Relaxed structures: F-43m BP(110) on Pa-3 SrN2O6(110)

6 cells of BP(110) on 1 of SrN2O6(110), with [1-1-1] along [001]; the film is strained by −2.0% and −2.0% in the plane and +0.8% along its normal. The learned potential PET-MAD placed the film on the substrate, for up to three pairs of terminations. DFT then relaxed up to 6 Å on each side of the interface, with the rest of the substrate held and the rest of the film rigid, and the same atoms of each slab alone.

The strained slab of F-43m BP(110) alone (84 B and 84 P atoms), relaxed in r2SCAN+rVV10:
168
Lattice="7.684 0 0 0 10.8668 0 0 0 34.56" pbc="T T F"
P 5.792 0.675 6.612
P 3.231 2.487 6.612
P 0.67 4.298 6.612
P 5.793 6.109 6.612
P 3.231 7.92 6.612
P 0.67 9.731 6.612
B 3.964 0.806 7.114
B 1.402 2.618 7.113
B 6.525 4.429 7.113
B 3.964 6.24 7.113
B 1.403 8.051 7.113
B 6.525 9.862 7.113
P 0.607 1.491 8.407
B 6.371 1.494 8.392
B 3.81 3.305 8.392
P 5.729 3.303 8.407
B 1.249 5.116 8.392
P 3.168 5.114 8.407
P 0.607 6.925 8.407
B 6.371 6.927 8.392
B 3.81 8.738 8.392
P 5.73 8.736 8.407
B 1.249 10.549 8.392
P 3.168 10.547 8.408
B 3.81 0.588 10.037
P 5.737 0.597 10.012
B 1.249 2.398 10.037
P 3.176 2.407 10.012
P 0.614 4.218 10.012
B 6.371 4.21 10.037
B 3.81 6.021 10.037
P 5.737 6.03 10.012
B 1.249 7.832 10.037
P 3.176 7.841 10.012
B 6.372 9.643 10.036
P 0.615 9.652 10.012
P 0.612 1.497 11.638
B 6.369 1.488 11.633
B 3.807 3.299 11.633
P 5.735 3.308 11.638
B 1.246 5.11 11.633
P 3.173 5.119 11.638
P 0.612 6.93 11.638
B 6.369 6.922 11.633
B 3.808 8.732 11.633
P 5.735 8.742 11.637
B 1.246 10.543 11.633
P 3.173 10.553 11.638
B 3.808 0.583 13.246
P 5.736 0.593 13.245
B 1.246 2.394 13.246
P 3.174 2.404 13.245
P 0.613 4.215 13.245
B 6.369 4.205 13.246
B 3.808 6.016 13.246
P 5.736 6.027 13.245
B 1.246 7.827 13.246
P 3.174 7.838 13.245
P 0.613 9.649 13.245
B 6.369 9.639 13.246
P 0.613 1.499 14.858
B 6.369 1.488 14.858
B 3.808 3.3 14.858
P 5.736 3.31 14.858
B 1.246 5.111 14.858
P 3.174 5.121 14.858
P 0.613 6.932 14.858
B 6.369 6.922 14.858
B 3.808 8.733 14.858
P 5.736 8.743 14.858
B 1.246 10.544 14.858
P 3.174 10.554 14.858
B 3.808 0.583 16.471
P 5.736 0.593 16.471
B 1.246 2.394 16.471
P 3.174 2.404 16.471
P 0.613 4.215 16.471
B 6.369 4.205 16.471
B 3.808 6.016 16.471
P 5.736 6.027 16.471
B 1.246 7.827 16.471
P 3.174 7.838 16.471
P 0.613 9.649 16.471
B 6.369 9.639 16.471
P 0.613 1.499 18.083
B 6.369 1.488 18.083
B 3.808 3.3 18.083
P 5.736 3.31 18.083
B 1.246 5.111 18.083
P 3.174 5.121 18.083
P 0.613 6.932 18.083
B 6.369 6.922 18.083
B 3.808 8.733 18.083
P 5.736 8.743 18.083
B 1.246 10.544 18.083
P 3.174 10.554 18.083
B 3.808 0.583 19.696
P 5.736 0.593 19.696
B 1.246 2.394 19.696
P 3.174 2.404 19.696
P 0.613 4.215 19.696
B 6.369 4.205 19.696
B 3.808 6.016 19.696
P 5.736 6.027 19.696
B 1.246 7.827 19.696
P 3.174 7.838 19.696
P 0.613 9.649 19.696
B 6.369 9.639 19.696
P 0.613 1.499 21.308
B 6.369 1.488 21.308
B 3.808 3.3 21.308
P 5.736 3.31 21.308
B 1.246 5.111 21.308
P 3.174 5.121 21.308
P 0.613 6.932 21.308
B 6.369 6.922 21.308
B 3.808 8.733 21.308
P 5.736 8.743 21.308
B 1.246 10.544 21.308
P 3.174 10.554 21.308
B 3.808 0.583 22.921
P 5.736 0.593 22.921
B 1.246 2.394 22.921
P 3.174 2.404 22.921
P 0.613 4.215 22.921
B 6.369 4.205 22.921
B 3.808 6.016 22.921
P 5.736 6.027 22.921
B 1.246 7.827 22.921
P 3.174 7.838 22.921
P 0.613 9.649 22.921
B 6.369 9.639 22.921
P 0.616 1.502 24.539
B 6.371 1.49 24.519
B 3.809 3.301 24.519
P 5.739 3.313 24.539
B 1.248 5.113 24.519
P 3.177 5.124 24.539
P 0.616 6.935 24.539
B 6.371 6.924 24.519
B 3.809 8.735 24.519
P 5.739 8.746 24.539
B 1.248 10.546 24.519
P 3.177 10.558 24.539
P 5.73 0.58 26.142
P 3.168 2.392 26.142
P 0.607 4.203 26.142
P 5.73 6.014 26.142
P 3.168 7.825 26.142
P 0.607 9.636 26.142
B 3.809 0.583 26.172
B 1.248 2.394 26.172
B 6.37 4.205 26.172
B 3.809 6.016 26.172
B 1.248 7.828 26.172
B 6.37 9.639 26.172
B 6.521 1.696 27.441
B 3.96 3.507 27.441
B 1.398 5.318 27.441
B 6.521 7.129 27.441
B 3.96 8.94 27.441
B 1.398 10.752 27.441
P 0.66 1.56 27.932
P 5.783 3.371 27.932
P 3.222 5.182 27.932
P 0.66 6.993 27.932
P 5.783 8.804 27.932
P 3.222 10.615 27.932
